Relaxed crystal structures

Sc2CuIn (Fm-3m), relaxed in r2SCAN:
{"group": "Fm-3m", "cell": {"a": 6.83}, "sites": [["Cu", "4a", 0, 0, 0], ["Sc", "8c", 0.25, 0.25, 0.25], ["In", "4b", 0.5, 0.5, 0.5]]}

Li3Cu (Fm-3m), relaxed in PBEsol:
{"group": "Fm-3m", "cell": {"a": 6.176}, "sites": [["Cu", "4a", 0, 0, 0], ["Li", "8c", 0.25, 0.25, 0.25], ["Li", "4b", 0.5, 0.5, 0.5]]}

ScCuAl2 (Fm-3m), relaxed in r2SCAN:
{"group": "Fm-3m", "cell": {"a": 6.337}, "sites": [["Sc", "4a", 0, 0, 0], ["Al", "8c", 0.25, 0.25, 0.25], ["Cu", "4b", 0.5, 0.5, 0.5]]}

ScCuAl2 (P4/mmm), relaxed in r2SCAN:
{"group": "P4/mmm", "cell": {"a": 2.964, "c": 7.264}, "sites": [["Al", "2g", 0, 0, 0.2068], ["Cu", "1c", 0.5, 0.5, 0], ["Sc", "1d", 0.5, 0.5, 0.5]]}

Li2PdCu (Fm-3m), relaxed in r2SCAN:
{"group": "Fm-3m", "cell": {"a": 5.844}, "sites": [["Cu", "4a", 0, 0, 0], ["Li", "8c", 0.25, 0.25, 0.25], ["Pd", "4b", 0.5, 0.5, 0.5]]}

Li2CuZn (Fm-3m), relaxed in r2SCAN:
{"group": "Fm-3m", "cell": {"a": 5.954}, "sites": [["Cu", "4a", 0, 0, 0], ["Li", "8c", 0.25, 0.25, 0.25], ["Zn", "4b", 0.5, 0.5, 0.5]]}

TbCu2Al (Fm-3m), relaxed in PBEsol:
{"group": "Fm-3m", "cell": {"a": 6.38}, "sites": [["Tb", "4a", 0, 0, 0], ["Cu", "8c", 0.25, 0.25, 0.25], ["Al", "4b", 0.5, 0.5, 0.5]]}

TbCu2Tl (Fm-3m), relaxed in PBEsol:
{"group": "Fm-3m", "cell": {"a": 6.581}, "sites": [["Tb", "4a", 0, 0, 0], ["Cu", "8c", 0.25, 0.25, 0.25], ["Tl", "4b", 0.5, 0.5, 0.5]]}

CaCu2Sn (Fm-3m), relaxed in r2SCAN:
{"group": "Fm-3m", "cell": {"a": 6.611}, "sites": [["Ca", "4a", 0, 0, 0], ["Cu", "8c", 0.25, 0.25, 0.25], ["Sn", "4b", 0.5, 0.5, 0.5]]}

LaCu2In (Fm-3m), relaxed in PBEsol:
{"group": "Fm-3m", "cell": {"a": 6.773}, "sites": [["La", "4a", 0, 0, 0], ["Cu", "8c", 0.25, 0.25, 0.25], ["In", "4b", 0.5, 0.5, 0.5]]}
